Relaxed structures from a DFT study of Ni on Si's site at the C core of the basal 90° Shockley partial in SiC (P63mc)

They can include metastable forms and reference structures, such as a clean host or a free molecule. Learned potentials proposed many of the starting structures, and made any amorphous part.

The defect in the dipole's cell (C448NiSi447, charge +2, net moment 2 μB), relaxed in r2SCAN:
896
Lattice="19.5527 -20.1928 -1.5565 17.7566 20.1928 1.5522 0 0 12.3107" pbc="T T T"
Si 8.941 -2.38 -0.177
C 8.886 -5.503 -0.062
C 17.578 -17.964 -0.015
Si 19.371 -17.34 -0.012
C 19.455 -15.449 -0.011
Si 15.94 -14.791 -0.012
Si 21.243 -14.823 -0.011
C 15.969 -12.903 -0.011
C 21.283 -12.922 -0.012
Si 14.206 -12.271 -0.012
Si 19.512 -12.287 -0.011
Si 24.852 -12.31 -0.016
C 14.203 -10.398 -0.013
C 19.52 -10.395 -0.011
C 24.864 -10.4 -0.011
Si 12.428 -9.787 -0.015
Si 17.742 -9.764 -0.011
Si 23.082 -9.757 -0.01
Si 28.432 -9.763 -0.012
C 12.408 -7.911 -0.02
C 17.718 -7.871 -0.01
C 23.074 -7.846 -0.008
C 28.441 -7.834 -0.007
Si 8.881 -7.356 -0.035
Si 14.169 -7.279 -0.013
Si 19.488 -7.241 -0.009
Si 24.856 -7.202 -0.007
Si 30.233 -7.209 -0.015
C 14.124 -5.399 -0.01
C 19.434 -5.35 -0.007
C 24.828 -5.288 -0.002
C 30.258 -5.29 -0.02
Si 10.634 -4.876 -0.02
Si 5.404 -4.822 -0.024
Si 15.871 -4.746 -0.007
Si 21.199 -4.708 -0.008
Si 32.08 -4.693 -0.012
Si 26.617 -4.626 0.03
C 10.632 -3.026 -0.01
C 5.49 -2.933 -0.024
C 15.766 -2.853 0
C 21.084 -2.812 -0.01
C 32.16 -2.784 -0.017
Si 13.981 -2.251 0.003
Si 3.79 -2.243 0
Si 19.263 -2.199 -0.004
Si 24.646 -2.125 0.012
Si 30.374 -2.115 -0.029
C 4.083 -0.351 0.048
C 13.768 -0.362 0.022
C 19.055 -0.313 -0.001
C 36.008 -0.304 -0.008
C 26.565 -2.687 0.087
Si 5.985 0.246 0.112
Si 11.982 0.251 0.075
Si 27.183 0.545 0.353
Si 9.405 0.245 1.243
C 8.062 -3.027 1.365
Si 25.068 0.536 1.419
C 8.974 2.112 1.448
C 20.232 -17.981 1.529
C 22.12 -15.468 1.529
C 16.806 -15.431 1.526
Si 23.919 -14.852 1.524
Si 18.585 -14.806 1.527
C 13.325 -12.881 1.527
C 18.623 -12.912 1.527
C 23.954 -12.941 1.525
Si 16.856 -12.279 1.527
Si 22.178 -12.296 1.527
C 11.548 -10.407 1.525
C 16.858 -10.396 1.527
C 22.19 -10.396 1.529
C 27.539 -10.41 1.527
Si 9.772 -9.806 1.523
Si 15.083 -9.773 1.526
Si 20.407 -9.762 1.529
Si 25.759 -9.757 1.528
C 9.763 -7.941 1.51
C 15.06 -7.889 1.525
C 20.389 -7.862 1.53
C 25.76 -7.834 1.531
Si 11.526 -7.32 1.523
Si 16.822 -7.255 1.529
Si 22.165 -7.228 1.531
Si 27.547 -7.193 1.536
C 6.253 -5.458 1.513
C 11.502 -5.453 1.525
C 16.769 -5.369 1.531
C 22.117 -5.331 1.532
C 27.555 -5.271 1.547
Si 8.023 -4.881 1.457
Si 13.238 -4.783 1.529
Si 18.524 -4.726 1.532
Si 23.89 -4.68 1.534
Si 29.382 -4.662 1.533
C 2.889 -2.871 1.533
C 13.16 -2.891 1.541
C 18.409 -2.832 1.535
C 23.776 -2.783 1.535
C 29.451 -2.76 1.533
Si 6.364 -2.36 1.523
Si 11.392 -2.302 1.532
Si 16.606 -2.216 1.541
Si 21.937 -2.178 1.533
Si 33.114 -2.176 1.526
C 1.354 -0.318 1.54
C 21.696 -0.294 1.531
C 33.352 -0.281 1.503
Si 19.892 0.329 1.541
Si 35.161 0.339 1.523
Si 29.929 0.402 1.518
C 3.359 2.192 1.546
C 19.727 2.22 1.544
Si 5.185 2.796 1.545
Si 10.762 2.774 1.535
Si 21.468 2.868 1.541
Si 31.86 2.9 1.542
C 5.251 4.694 1.538
C 10.693 4.668 1.542
C 16.071 4.714 1.546
C 21.397 4.749 1.545
C 31.921 4.782 1.542
Si 7.056 5.313 1.522
Si 12.476 5.323 1.547
Si 17.84 5.357 1.545
Si 28.427 5.462 1.547
C 7.078 7.23 1.534
C 12.446 7.23 1.545
C 17.799 7.251 1.544
C 23.119 7.282 1.546
C 28.426 7.324 1.542
Si 10.657 7.857 1.544
Si 16.014 7.872 1.545
Si 21.341 7.887 1.544
Si 26.651 7.918 1.547
C 10.658 9.773 1.545
C 16.007 9.766 1.545
C 21.328 9.764 1.542
C 26.643 9.778 1.537
Si 14.229 10.403 1.546
Si 19.556 10.395 1.543
Si 24.866 10.382 1.539
C 14.25 12.31 1.547
C 19.57 12.286 1.543
C 24.864 12.25 1.533
Si 16.039 12.929 1.546
Si 21.344 12.895 1.54
C 16.093 14.824 1.547
C 21.386 14.778 1.539
Si 17.889 15.448 1.546
Si 16.253 17.993 1.549
Si 27.657 -2.104 1.601
C 11.153 -0.412 1.596
C 16.386 -0.33 1.558
Si 3.166 0.303 1.555
Si 14.565 0.288 1.584
C 14.387 2.18 1.557
C 30.084 2.29 1.556
C 24.916 2.382 1.552
Si 16.159 2.824 1.55
Si 26.664 2.997 1.598
C 26.666 4.847 1.571
Si 23.146 5.405 1.55
C 18.002 17.346 1.551
C 28.154 -0.242 1.717
C 6.755 -0.523 1.752
C 8.275 -0.528 2.474
Si 8.805 -2.358 2.907
Si 8.88 -7.341 3.044
C 8.875 -5.478 3.018
Si 10.614 -4.83 3.049
Si 24.681 -2.127 3.045
C 30.8 -0.25 3.016
C 24.41 -0.241 3.003
Si 7.939 2.732 2.994
C 7.955 4.647 3.04
C 17.574 -17.964 3.064
Si 19.368 -17.34 3.067
C 19.453 -15.449 3.066
Si 15.95 -14.779 3.066
Si 21.242 -14.823 3.066
C 15.976 -12.896 3.067
C 21.282 -12.922 3.066
Si 14.208 -12.273 3.067
Si 19.511 -12.287 3.067
Si 24.854 -12.313 3.063
C 14.205 -10.401 3.066
C 19.519 -10.396 3.068
C 24.866 -10.402 3.067
Si 12.431 -9.791 3.063
Si 17.741 -9.766 3.067
Si 23.083 -9.759 3.068
Si 28.432 -9.763 3.069
C 12.415 -7.921 3.057
C 17.717 -7.872 3.068
C 23.075 -7.847 3.069
C 28.44 -7.834 3.076
Si 14.171 -7.281 3.062
Si 19.487 -7.242 3.069
Si 24.857 -7.204 3.07
Si 30.233 -7.21 3.077
C 14.129 -5.403 3.063
C 19.432 -5.351 3.071
C 24.83 -5.291 3.07
C 30.26 -5.29 3.084
Si 5.403 -4.822 3.06
Si 15.871 -4.745 3.071
Si 21.197 -4.71 3.071
Si 32.085 -4.7 3.074
Si 26.619 -4.628 3.075
C 5.49 -2.942 3.065
C 10.57 -2.932 3.057
C 15.765 -2.851 3.078
C 21.079 -2.816 3.072
C 32.178 -2.801 3.078
C 26.571 -2.691 3.075
Si 3.779 -2.25 3.074
Si 13.976 -2.246 3.087
Si 19.26 -2.2 3.075
Si 30.406 -2.121 3.07
C 3.973 -0.351 3.101
C 13.695 -0.364 3.142
C 19.047 -0.315 3.074
C 36.001 -0.302 3.07
Si 5.763 0.242 3.136
Si 0.507 0.322 3.086
Si 17.244 0.312 3.087
Si 22.548 0.362 3.051
Si 32.561 0.368 3.054
C 6.07 2.131 3.069
C 11.666 2.124 3.099
C 17.072 2.205 3.086
C 22.356 2.247 3.082
C 32.708 2.257 3.076
C 27.527 2.376 3.145
Si 2.488 2.83 3.089
Si 13.459 2.788 3.098
Si 18.827 2.844 3.081
Si 24.07 2.933 3.102
Si 34.487 2.874 3.075
Si 29.279 3.003 3.089
C 13.38 4.683 3.086
C 18.743 4.73 3.083
C 24.032 4.801 3.099
C 29.3 4.851 3.082
Si 9.76 5.285 3.076
Si 15.161 5.338 3.086
Si 20.501 5.375 3.083
Si 25.782 5.448 3.105
Si 31.071 5.44 3.081
C 9.759 7.21 3.081
C 15.123 7.24 3.084
C 20.463 7.262 3.082
C 25.77 7.312 3.089
Si 7.978 7.864 3.077
Si 13.335 7.863 3.086
Si 18.683 7.879 3.083
Si 23.993 7.904 3.085
Si 29.311 7.922 3.081
C 13.332 9.768 3.086
C 18.671 9.765 3.082
C 23.982 9.77 3.078
Si 11.553 10.418 3.085
Si 16.898 10.399 3.083
Si 22.209 10.389 3.08
C 11.567 12.343 3.087
C 16.917 12.298 3.084
C 22.215 12.269 3.078
Si 13.365 12.95 3.085
Si 18.697 12.917 3.083
Si 23.987 12.864 3.072
C 18.751 14.808 3.083
C 13.409 14.852 3.085
Si 20.536 15.425 3.08
Si 15.22 15.466 3.086
C 15.325 17.366 3.086
Si 18.91 17.978 3.088
Si 11.823 0.227 3.196
Si 27.864 0.569 3.43
Si 8.33 0.216 4.293
C 8.05 -3.009 4.492
Si 29.982 0.543 4.487
C 8.794 2.08 4.517
C 20.23 -17.98 4.606
Si 22.037 -17.36 4.609
C 22.12 -15.467 4.605
C 16.804 -15.434 4.605
Si 23.919 -14.851 4.601
Si 18.585 -14.808 4.606
C 13.322 -12.887 4.606
C 18.622 -12.913 4.606
C 23.954 -12.942 4.602
Si 16.857 -12.279 4.607
Si 22.178 -12.297 4.605
C 11.549 -10.407 4.602
C 16.858 -10.396 4.607
C 22.19 -10.396 4.606
C 27.538 -10.415 4.605
Si 9.772 -9.807 4.597
Si 15.083 -9.772 4.605
Si 20.408 -9.762 4.607
Si 25.759 -9.758 4.606
C 9.764 -7.943 4.582
C 15.059 -7.888 4.604
C 20.391 -7.86 4.608
C 25.759 -7.834 4.61
Si 11.526 -7.322 4.588
Si 16.822 -7.255 4.607
Si 22.168 -7.226 4.608
Si 27.542 -7.184 4.615
C 6.253 -5.466 4.591
C 11.504 -5.455 4.58
C 16.768 -5.369 4.609
C 22.124 -5.326 4.61
C 27.533 -5.247 4.625
Si 8.015 -4.872 4.553
Si 13.246 -4.797 4.603
Si 18.523 -4.727 4.611
Si 23.901 -4.674 4.608
Si 29.337 -4.612 4.61
C 2.884 -2.868 4.612
C 13.177 -2.915 4.614
C 18.408 -2.833 4.614
C 23.81 -2.767 4.601
C 29.335 -2.633 4.605
Si 11.413 -2.365 4.627
Si 6.368 -2.304 4.599
Si 16.608 -2.217 4.618
Si 21.948 -2.177 4.605
Si 33.125 -2.177 4.607
C 1.355 -0.318 4.635
C 16.402 -0.33 4.626
C 21.7 -0.294 4.585
C 33.356 -0.283 4.604
Si 14.593 0.289 4.644
Si 19.891 0.329 4.605
Si 35.161 0.339 4.613
Si 25.116 0.392 4.595
C 3.366 2.187 4.631
C 14.399 2.181 4.63
C 19.723 2.22 4.619
C 24.959 2.286 4.631
C 30.137 2.388 4.621
Si 10.684 2.689 4.61
Si 5.197 2.783 4.627
Si 16.164 2.826 4.625
Si 21.463 2.867 4.618
Si 31.894 2.94 4.617
C 10.656 4.62 4.619
C 5.256 4.685 4.619
C 16.074 4.714 4.623
C 21.395 4.75 4.622
C 26.663 4.835 4.647
C 31.939 4.809 4.618
Si 7.062 5.295 4.599
Si 12.455 5.298 4.622
Si 17.842 5.358 4.622
Si 23.14 5.417 4.627
Si 28.426 5.452 4.63
C 7.08 7.22 4.613
C 12.436 7.216 4.622
C 17.8 7.251 4.622
C 23.115 7.29 4.623
C 28.426 7.318 4.622
Si 10.654 7.855 4.62
Si 16.015 7.871 4.622
Si 21.339 7.89 4.621
Si 26.651 7.916 4.625
C 10.657 9.772 4.623
C 16.007 9.766 4.622
C 21.326 9.766 4.619
C 26.643 9.776 4.615
Si 14.23 10.405 4.623
Si 19.555 10.395 4.621
Si 24.867 10.383 4.615
C 14.25 12.312 4.624
C 19.569 12.286 4.621
C 24.865 12.254 4.609
Si 16.039 12.93 4.623
Si 21.343 12.895 4.618
C 16.093 14.825 4.623
C 21.385 14.777 4.617
Si 17.889 15.45 4.623
C 18.001 17.349 4.626
Si 16.251 17.994 4.626
Si 27.384 -2.075 4.668
C 6.587 -0.408 4.674
Si 3.171 0.297 4.656
Si 26.667 2.979 4.671
C 11.018 -0.534 4.839
C 26.895 -0.235 4.781
C 9.48 -0.559 5.5
Si 8.968 -2.39 5.962
C 17.578 -17.965 6.141
Si 19.371 -17.341 6.145
C 19.455 -15.449 6.145
Si 15.94 -14.792 6.144
Si 21.244 -14.824 6.145
C 15.969 -12.903 6.144
C 21.283 -12.923 6.144
Si 14.206 -12.272 6.143
Si 19.512 -12.287 6.144
Si 24.854 -12.316 6.141
C 14.203 -10.399 6.143
C 19.52 -10.396 6.145
C 24.866 -10.404 6.144
Si 12.428 -9.788 6.141
Si 17.741 -9.764 6.145
Si 23.083 -9.759 6.145
Si 28.432 -9.765 6.143
C 12.409 -7.913 6.136
C 17.718 -7.871 6.145
C 23.075 -7.847 6.147
C 28.441 -7.835 6.148
Si 8.88 -7.356 6.118
Si 14.169 -7.281 6.143
Si 19.488 -7.241 6.147
Si 24.856 -7.203 6.149
Si 30.233 -7.21 6.14
C 8.886 -5.504 6.089
C 14.126 -5.403 6.147
C 19.434 -5.35 6.149
C 30.259 -5.29 6.135
Si 10.641 -4.888 6.134
Si 5.4 -4.823 6.125
Si 15.872 -4.747 6.15
Si 21.199 -4.709 6.148
Si 32.08 -4.693 6.143
C 10.645 -3.055 6.146
C 5.476 -2.938 6.12
C 21.084 -2.812 6.146
C 32.161 -2.784 6.138
Si 30.374 -2.115 6.127
C 24.252 -0.261 6.106
C 36.006 -0.304 6.149
C 30.642 -0.22 6.081
Si 22.492 0.355 6.134
Si 32.503 0.374 6.125
Si 7.945 2.719 6.1
C 7.959 4.636 6.138
Si 23.988 12.861 6.149
C 24.828 -5.289 6.153
Si 26.617 -4.626 6.185
C 15.769 -2.855 6.158
C 26.565 -2.687 6.242
Si 13.985 -2.254 6.16
Si 3.777 -2.243 6.155
Si 19.263 -2.199 6.151
Si 24.646 -2.125 6.168
C 13.778 -0.365 6.187
C 4.043 -0.35 6.213
C 19.055 -0.313 6.155
Si 5.903 0.239 6.248
Si 11.987 0.23 6.231
Si 0.498 0.323 6.164
Si 17.24 0.312 6.168
C 6.094 2.133 6.182
C 11.686 2.12 6.153
C 17.07 2.204 6.165
C 22.349 2.246 6.154
C 32.698 2.258 6.154
C 27.516 2.356 6.222
Si 13.468 2.797 6.16
Si 18.827 2.842 6.161
Si 24.066 2.936 6.153
Si 34.484 2.871 6.157
Si 29.27 2.955 6.175
C 13.383 4.688 6.161
C 18.742 4.729 6.161
C 24.03 4.802 6.159
C 29.294 4.822 6.167
Si 9.76 5.282 6.153
Si 15.162 5.34 6.16
Si 20.501 5.374 6.161
Si 25.782 5.446 6.179
Si 31.065 5.43 6.159
C 9.76 7.207 6.158
C 15.124 7.24 6.16
C 20.463 7.261 6.16
C 25.77 7.31 6.166
Si 7.979 7.858 6.155
Si 13.335 7.86 6.159
Si 18.683 7.878 6.16
Si 23.993 7.903 6.162
Si 29.311 7.924 6.159
C 13.333 9.765 6.161
C 18.671 9.765 6.16
C 23.982 9.769 6.155
Si 11.555 10.413 6.162
Si 16.897 10.399 6.161
Si 22.209 10.388 6.157
C 11.573 12.331 6.165
C 16.916 12.298 6.162
C 22.214 12.268 6.155
Si 13.368 12.947 6.165
Si 18.697 12.917 6.16
C 13.415 14.848 6.167
C 18.749 14.808 6.161
Si 20.533 15.426 6.158
Si 15.223 15.465 6.164
C 15.332 17.365 6.166
Si 18.907 17.978 6.169
Si 27.183 0.545 6.509
Si 9.399 0.205 7.335
C 8.059 -3.028 7.511
Si 8.026 -4.888 7.61
Si 25.068 0.536 7.574
C 8.965 2.08 7.587
C 20.232 -17.981 7.687
C 22.121 -15.469 7.686
C 16.805 -15.431 7.682
Si 23.921 -14.855 7.681
Si 18.585 -14.806 7.682
C 13.325 -12.881 7.683
C 18.622 -12.912 7.683
C 23.954 -12.944 7.681
Si 16.856 -12.279 7.682
Si 22.178 -12.297 7.683
C 11.548 -10.407 7.681
C 16.858 -10.396 7.682
C 22.191 -10.397 7.684
C 27.54 -10.413 7.682
Si 9.772 -9.807 7.677
Si 15.083 -9.773 7.682
Si 20.408 -9.763 7.684
Si 25.76 -9.759 7.683
C 9.762 -7.941 7.665
C 15.06 -7.89 7.681
C 20.39 -7.862 7.686
C 25.761 -7.836 7.687
Si 11.527 -7.324 7.68
Si 16.822 -7.255 7.685
Si 22.166 -7.228 7.686
Si 27.547 -7.193 7.691
C 6.253 -5.459 7.664
C 11.504 -5.46 7.684
C 16.769 -5.369 7.688
C 22.117 -5.332 7.688
C 27.555 -5.271 7.702
Si 13.238 -4.786 7.685
Si 18.524 -4.726 7.688
Si 23.89 -4.681 7.69
Si 29.382 -4.662 7.688
C 2.885 -2.874 7.69
C 13.158 -2.893 7.698
C 18.409 -2.832 7.691
C 23.776 -2.783 7.691
C 29.451 -2.76 7.688
Si 6.343 -2.386 7.661
Si 11.388 -2.313 7.679
Si 16.607 -2.216 7.698
Si 21.937 -2.178 7.689
Si 33.114 -2.177 7.682
C 1.344 -0.319 7.704
C 16.39 -0.33 7.716
C 21.697 -0.294 7.686
C 33.352 -0.281 7.659
Si 3.151 0.3 7.716
Si 14.571 0.288 7.739
Si 19.893 0.329 7.696
Si 35.161 0.339 7.681
Si 29.929 0.402 7.673
C 3.355 2.19 7.705
C 14.384 2.18 7.71
C 19.727 2.22 7.699
C 30.084 2.29 7.711
C 24.916 2.382 7.707
Si 5.18 2.793 7.698
Si 10.756 2.759 7.684
Si 16.158 2.824 7.704
Si 21.468 2.868 7.696
Si 31.861 2.899 7.697
C 5.251 4.69 7.696
C 10.688 4.656 7.695
C 16.07 4.713 7.7
C 21.397 4.749 7.701
C 26.666 4.847 7.726
C 31.921 4.782 7.697
Si 7.059 5.292 7.677
Si 12.473 5.317 7.7
Si 17.84 5.357 7.699
Si 23.146 5.405 7.706
Si 28.427 5.462 7.702
C 7.081 7.216 7.693
C 12.444 7.226 7.7
C 17.799 7.251 7.699
C 23.119 7.282 7.701
C 28.426 7.324 7.697
Si 10.655 7.853 7.698
Si 16.014 7.871 7.7
Si 21.341 7.887 7.699
Si 26.651 7.918 7.702
C 10.658 9.77 7.701
C 16.006 9.765 7.7
C 21.328 9.764 7.697
C 26.643 9.777 7.692
Si 14.229 10.402 7.7
Si 19.556 10.395 7.698
Si 24.866 10.381 7.693
C 24.864 12.249 7.687
C 14.25 12.309 7.703
C 19.569 12.285 7.698
Si 16.038 12.929 7.701
Si 21.343 12.894 7.694
C 16.093 14.824 7.703
C 21.383 14.776 7.693
Si 17.888 15.448 7.702
C 18.001 17.346 7.706
Si 16.252 17.993 7.705
Si 27.657 -2.104 7.756
C 11.134 -0.421 7.755
Si 26.664 2.997 7.753
C 6.709 -0.546 7.858
C 28.154 -0.242 7.872
C 8.153 -0.583 8.496
Si 8.787 -2.377 9.072
C 17.574 -17.964 9.22
Si 19.367 -17.339 9.223
C 19.452 -15.448 9.222
Si 15.95 -14.779 9.222
Si 21.241 -14.822 9.222
C 15.976 -12.896 9.222
C 21.282 -12.922 9.221
Si 14.208 -12.273 9.223
Si 19.51 -12.287 9.222
Si 24.855 -12.316 9.217
C 14.205 -10.401 9.222
C 19.519 -10.396 9.223
C 24.867 -10.403 9.222
Si 12.431 -9.791 9.22
Si 17.741 -9.765 9.223
Si 23.084 -9.759 9.223
Si 28.432 -9.763 9.223
C 12.414 -7.921 9.215
C 17.718 -7.873 9.223
C 23.075 -7.847 9.225
C 28.441 -7.833 9.231
Si 8.88 -7.345 9.199
Si 14.171 -7.281 9.219
Si 19.487 -7.242 9.225
Si 24.857 -7.204 9.225
Si 30.233 -7.209 9.232
C 8.874 -5.481 9.173
C 14.127 -5.401 9.221
C 19.432 -5.352 9.227
C 24.83 -5.291 9.225
C 30.26 -5.29 9.239
Si 5.402 -4.832 9.214
Si 10.612 -4.833 9.202
Si 15.871 -4.745 9.227
Si 21.197 -4.71 9.227
Si 32.085 -4.7 9.229
Si 26.619 -4.628 9.23
C 5.489 -2.955 9.217
C 10.557 -2.929 9.208
C 15.763 -2.85 9.235
C 21.08 -2.816 9.227
C 32.178 -2.801 9.233
C 26.571 -2.691 9.231
Si 3.778 -2.253 9.229
Si 13.974 -2.245 9.24
Si 19.261 -2.2 9.231
Si 24.681 -2.127 9.2
Si 30.406 -2.121 9.225
C 19.049 -0.315 9.23
C 30.8 -0.25 9.172
C 36 -0.302 9.229
C 24.41 -0.241 9.159
Si 0.505 0.321 9.246
Si 17.247 0.313 9.243
Si 22.549 0.362 9.207
Si 32.56 0.368 9.21
C 6.074 2.117 9.221
C 17.072 2.205 9.24
C 22.356 2.247 9.237
C 32.708 2.257 9.231
Si 7.943 2.669 9.15
Si 2.488 2.83 9.247
Si 18.827 2.845 9.236
Si 34.486 2.874 9.231
Si 29.279 3.003 9.245
C 7.967 4.614 9.207
C 13.381 4.684 9.241
C 18.743 4.73 9.237
C 29.3 4.851 9.237
Si 9.765 5.276 9.231
Si 15.162 5.339 9.24
Si 20.501 5.375 9.238
Si 31.071 5.44 9.236
C 9.759 7.203 9.237
C 15.124 7.24 9.239
C 20.464 7.262 9.238
C 25.77 7.312 9.245
Si 7.979 7.859 9.232
Si 13.336 7.863 9.239
Si 18.683 7.878 9.237
Si 23.993 7.904 9.24
Si 29.311 7.922 9.237
C 13.332 9.768 9.24
C 18.671 9.765 9.237
C 23.982 9.769 9.233
Si 11.553 10.418 9.239
Si 16.898 10.399 9.238
Si 22.209 10.388 9.235
C 11.567 12.342 9.242
C 16.917 12.297 9.239
C 22.214 12.269 9.233
Si 13.365 12.95 9.24
Si 18.697 12.916 9.238
Si 23.987 12.862 9.225
C 18.75 14.807 9.239
C 13.409 14.852 9.241
Si 20.534 15.423 9.235
Si 15.22 15.466 9.241
C 15.325 17.366 9.242
Si 18.907 17.977 9.246
C 3.982 -0.355 9.258
C 13.691 -0.361 9.296
Si 5.783 0.235 9.279
Si 11.825 0.235 9.334
C 11.668 2.126 9.255
C 27.527 2.376 9.3
Si 13.464 2.789 9.25
Si 24.07 2.933 9.257
C 24.032 4.801 9.255
Si 25.782 5.448 9.26
Si 27.863 0.57 9.585
Ni 8.444 0.221 10.329
Si 29.982 0.543 10.643
C 9.763 -7.942 10.738
Si 11.524 -7.318 10.745
C 6.254 -5.466 10.748
C 11.499 -5.447 10.738
Si 8.018 -4.882 10.713
C 8.054 -3.014 10.655
Si 6.368 -2.327 10.75
C 21.7 -0.294 10.74
C 8.847 2.112 10.731
C 20.231 -17.979 10.76
Si 22.039 -17.359 10.763
C 22.12 -15.466 10.759
C 16.804 -15.433 10.761
Si 23.92 -14.851 10.755
Si 18.584 -14.807 10.762
C 13.322 -12.887 10.762
C 18.622 -12.912 10.761
C 23.954 -12.942 10.755
Si 16.856 -12.279 10.762
Si 22.178 -12.296 10.759
C 11.548 -10.407 10.758
C 16.858 -10.395 10.762
C 22.19 -10.396 10.761
C 27.538 -10.412 10.759
Si 9.772 -9.807 10.753
Si 15.083 -9.772 10.76
Si 20.408 -9.761 10.762
Si 25.759 -9.757 10.761
C 15.059 -7.887 10.759
C 20.391 -7.86 10.763
C 25.759 -7.833 10.765
Si 16.822 -7.255 10.762
Si 22.168 -7.225 10.764
Si 27.542 -7.184 10.77
C 16.768 -5.368 10.765
C 22.124 -5.326 10.765
C 27.533 -5.247 10.78
Si 13.242 -4.792 10.758
Si 18.523 -4.726 10.766
Si 23.901 -4.673 10.763
Si 29.337 -4.612 10.765
C 2.889 -2.868 10.77
C 13.164 -2.906 10.768
C 18.407 -2.832 10.769
C 23.81 -2.767 10.756
C 29.334 -2.633 10.761
Si 11.396 -2.355 10.773
Si 16.608 -2.216 10.773
Si 21.949 -2.177 10.76
Si 33.125 -2.177 10.763
Si 27.384 -2.075 10.823
C 6.613 -0.437 10.806
C 1.364 -0.318 10.792
C 16.401 -0.329 10.78
C 33.355 -0.282 10.76
Si 3.186 0.297 10.812
Si 14.594 0.292 10.796
Si 19.892 0.329 10.761
Si 35.159 0.339 10.77
Si 25.116 0.392 10.751
C 3.373 2.186 10.787
C 14.401 2.184 10.785
C 19.722 2.22 10.774
C 24.959 2.286 10.786
C 30.137 2.388 10.776
Si 10.721 2.706 10.782
Si 5.207 2.776 10.785
Si 16.166 2.828 10.78
Si 21.463 2.867 10.774
Si 31.893 2.941 10.773
Si 26.667 2.979 10.827
C 10.665 4.631 10.778
C 5.261 4.679 10.775
C 16.075 4.716 10.778
C 21.395 4.751 10.777
C 26.663 4.835 10.802
C 31.939 4.809 10.774
Si 7.066 5.287 10.757
Si 12.465 5.305 10.778
Si 17.843 5.358 10.777
Si 23.14 5.417 10.782
Si 28.426 5.452 10.785
C 7.082 7.215 10.766
C 12.439 7.219 10.778
C 17.8 7.252 10.777
C 23.115 7.29 10.779
C 28.426 7.318 10.778
Si 10.655 7.855 10.775
Si 16.016 7.872 10.777
Si 21.339 7.89 10.777
Si 26.651 7.916 10.78
C 10.658 9.772 10.777
C 16.007 9.766 10.777
C 21.326 9.766 10.774
C 26.643 9.776 10.77
Si 14.23 10.405 10.778
Si 19.555 10.395 10.776
Si 24.867 10.383 10.771
C 14.25 12.312 10.779
C 19.568 12.285 10.776
C 24.865 12.254 10.764
Si 16.039 12.93 10.778
Si 21.342 12.892 10.773
C 16.093 14.825 10.779
C 21.383 14.774 10.773
Si 17.889 15.449 10.779
C 18.001 17.349 10.784
Si 16.25 17.994 10.783
C 26.895 -0.235 10.936
C 10.979 -0.509 10.984
C 9.512 -0.483 11.706
C 30.641 -0.22 12.236
C 24.252 -0.261 12.262
Si 0.501 0.324 12.317
Si 17.24 0.313 12.322
Si 22.493 0.355 12.289
Si 32.502 0.375 12.281
C 6.115 2.137 12.339
C 11.701 2.136 12.317
C 17.07 2.205 12.321
C 22.349 2.247 12.309
C 32.697 2.258 12.31
Si 7.959 2.73 12.282
Si 13.48 2.804 12.319
Si 18.827 2.843 12.316
Si 24.066 2.936 12.308
Si 34.483 2.871 12.312
Si 29.27 2.955 12.331
C 7.964 4.649 12.298
C 13.388 4.693 12.318
C 18.742 4.729 12.316
C 24.03 4.802 12.314
C 29.294 4.822 12.323
Si 9.765 5.29 12.312
Si 15.166 5.343 12.316
Si 20.501 5.374 12.317
Si 25.782 5.446 12.334
Si 31.064 5.43 12.315
C 9.761 7.213 12.314
C 15.126 7.242 12.316
C 20.464 7.261 12.316
C 25.77 7.31 12.321
Si 7.978 7.862 12.308
Si 13.338 7.863 12.316
Si 18.683 7.878 12.316
Si 23.993 7.903 12.317
Si 29.311 7.923 12.314
C 13.334 9.767 12.316
C 18.671 9.765 12.315
C 23.983 9.77 12.311
Si 11.555 10.414 12.317
Si 16.897 10.399 12.316
Si 22.209 10.388 12.313
C 11.573 12.331 12.32
C 16.916 12.298 12.317
C 22.215 12.268 12.311
Si 13.368 12.947 12.32
Si 18.697 12.916 12.315
Si 23.988 12.859 12.306
C 13.415 14.848 12.322
C 18.751 14.808 12.316
Si 20.535 15.425 12.314
Si 15.223 15.465 12.32
C 15.331 17.365 12.322
Si 18.911 17.978 12.326
C 27.516 2.356 12.378
